Relaxed structures: amorphous Hf37Ti37Al26 oxide

A learned potential made each cell by melting and quenching, and DFT then relaxed it at 0 K.

A cell of the glass, with its volume free (Al8Hf13O64Ti13), relaxed in r2SCAN+rVV10:
98
Lattice="10.2721 0 0 0 10.2721 0 0 0 10.2721" pbc="T T T"
Hf 10.159 7.49 0.197
O 4.932 2.264 0.42
O 7.757 3.544 0.424
O 2.134 0.864 0.48
O 8.528 6.333 0.469
Ti 7.724 10.054 0.544
O 6.434 8.777 0.571
O 9.3 9.249 0.566
Al 0.92 2.176 0.707
O 0.111 4.089 0.744
Ti 5.99 3.689 0.936
Ti 1.838 4.825 0.91
O 4.215 7.698 1.176
O 6.166 5.551 1.31
O 9.71 1.682 1.512
O 1.271 6.684 1.562
Al 3.581 0.4 1.701
Al 9.03 3.402 1.791
O 1.925 3.12 1.934
Al 7.649 6.174 2.004
O 7.463 0.561 2.147
O 3.287 5.152 2.106
Al 5.713 8.263 2.216
O 5.059 9.868 2.499
O 6.446 2.92 2.592
O 2.508 9.483 2.669
O 8.392 4.795 2.766
Hf 2.935 7.142 2.783
O 7.461 7.766 2.786
O 3.952 1.772 2.916
Al 9.045 0.878 3.016
O 10.008 9.634 3.226
Hf 5.86 1.114 3.485
O 4.867 7.394 3.533
O 9 2.58 3.608
Hf 3.061 3.626 3.562
Ti 7.152 3.96 4.092
O 1.585 7.742 4.233
Ti 1.457 9.625 4.18
O 5.146 4.21 4.327
Hf 8.713 8.46 4.37
O 7.972 0.224 4.464
O 1.218 4.164 4.46
O 3.113 5.78 4.529
O 7.047 5.823 4.743
O 1.029 1.272 4.841
O 9.58 6.705 4.918
O 6.507 2.322 5.083
Hf 5.095 6.146 5.124
O 5.426 0.09 5.369
O 3.557 2.601 5.382
Hf 10.091 2.982 5.374
O 8.315 3.966 5.547
Hf 1.317 6.089 5.537
O 2.808 9.81 5.592
O 10.134 9.243 5.733
Al 8.544 5.658 5.942
O 7.419 8.454 5.942
Ti 5.13 3.148 6.263
Hf 7.284 0.522 6.362
O 4.597 7.611 6.361
Hf 2.354 1.398 6.472
O 10.19 5.033 6.639
Ti 4.419 9.341 6.568
O 5.03 4.882 6.843
O 8.931 1.825 6.874
O 1.155 2.863 6.985
O 1.334 7.593 6.974
O 2.41 5.314 7.382
O 7.682 6.198 7.365
O 6.368 2.088 7.454
Ti 0.055 9.044 7.492
O 3.661 0.507 7.827
Ti 7.501 8.12 7.763
O 5.984 9.653 7.84
O 8.523 9.794 7.78
O 1.203 0.203 7.891
O 4.041 2.842 7.895
Hf 0.664 4.198 8.416
Ti 2.323 6.943 8.433
O 3.529 8.498 8.438
O 8.783 4.072 8.48
Al 3.996 4.592 8.468
O 9.304 7.713 8.516
Ti 8.645 2.237 8.65
Hf 5.205 1.352 8.958
O 6.321 7.198 8.999
O 0.086 2.247 9.29
O 5.676 4.341 9.32
Hf 7.363 5.395 9.267
O 3.838 6.251 9.294
Ti 2.464 9.996 9.252
O 0.942 6.011 9.401
O 1.4 8.505 9.519
O 7.338 1.12 9.578
O 2.45 3.97 9.637
Ti 4.828 8.021 9.777
O 4.219 10.037 10.222

A cell of the glass, with its volume free (Al8Hf13O64Ti13), relaxed in r2SCAN+rVV10:
98
Lattice="10.5153 0 0 0 10.5153 0 0 0 10.5153" pbc="T T T"
Ti 1.439 0.314 0.212
O 0.421 1.803 0.165
Al 9.576 8.256 0.167
O 5.124 7.439 0.33
O 1.671 4.058 0.36
O 3.383 0.291 0.478
Ti 7.896 4.227 0.533
Al 5.656 5.798 0.564
O 2.128 8.478 0.732
O 10.119 9.885 0.675
Hf 9.108 1.144 0.915
Al 3.353 7.042 0.892
Hf 0.261 5.249 1.137
Ti 5.139 2.977 1.196
Hf 6.223 9.073 1.16
O 4.372 4.802 1.33
O 7.461 0.178 1.548
O 10.045 7.191 1.515
O 7.061 5.583 1.616
O 7.015 2.942 1.65
O 9.275 4.019 1.747
O 2.038 6.185 1.824
O 3.31 2.66 1.884
O 1.615 0.347 2.179
Ti 3.589 0.839 2.306
Al 2.755 4.394 2.325
O 7.298 8.018 2.321
O 5.342 1.503 2.383
O 4.808 9.631 2.513
O 4.18 7.08 2.559
Hf 1.045 8.052 2.595
O 9.256 1.611 2.797
O 0.966 4.244 2.766
Hf 7.212 1.346 3.368
Hf 7.253 6.457 3.562
O 10.415 9.391 3.64
Hf 9.77 3.525 3.728
Ti 4.288 8.273 3.781
O 2.488 8.915 3.834
O 8.938 5.483 3.949
O 3.19 0.998 4.109
O 3.233 4.329 4.118
Hf 1.204 0.394 4.238
O 0.766 2.301 4.348
O 0.877 6.898 4.277
O 7.978 2.947 4.524
O 5.926 7.692 4.546
O 7.779 10.234 4.684
O 6.109 5.033 4.823
O 5.905 1.775 4.873
O 8.394 7.72 4.9
Al 9.393 9.303 5.111
Ti 1.83 3.711 5.255
O 3.66 7.024 5.269
O 0.174 4.508 5.389
Al 6.547 3.368 5.523
Ti 9.79 6.393 5.46
Ti 6.571 9.071 5.532
O 4.978 9.877 5.517
Ti 4.321 5.304 5.685
Hf 1.898 8.011 5.706
Hf 4.215 1.293 5.848
O 10.22 0.284 5.854
O 2.127 10.025 6.109
O 10.421 8.17 6.177
O 4.816 3.37 6.264
O 2.291 2.111 6.388
O 2.589 4.852 6.456
O 9.23 5.93 7.102
O 7.195 3.148 7.306
O 6.931 8.676 7.274
Hf 1.023 0.725 7.378
O 2.118 7.125 7.484
O 4.676 5.502 7.551
O 4.847 1.382 7.79
O 10.394 2.371 8.03
Ti 8.571 2.242 8.213
Al 2.805 5.514 8.169
O 8.326 0.447 8.334
Hf 5.188 3.528 8.333
O 1.005 4.876 8.509
Al 10.065 5.867 8.61
O 3.477 9.471 8.619
O 3.247 3.817 8.804
Ti 7.259 9.547 8.781
O 0.857 9.947 8.963
O 2.304 1.411 9.068
Hf 1.971 8.205 9.143
Ti 4.147 0.468 9.256
Ti 1.537 3.228 9.325
O 10.511 7.412 9.412
O 2.942 6.478 9.749
O 5.85 10.097 9.77
O 6.257 4.597 9.908
O 8.339 2.526 9.987
O 9.291 5.138 10.046
O 5.044 2.277 10.075
O 7.922 8.508 10.134
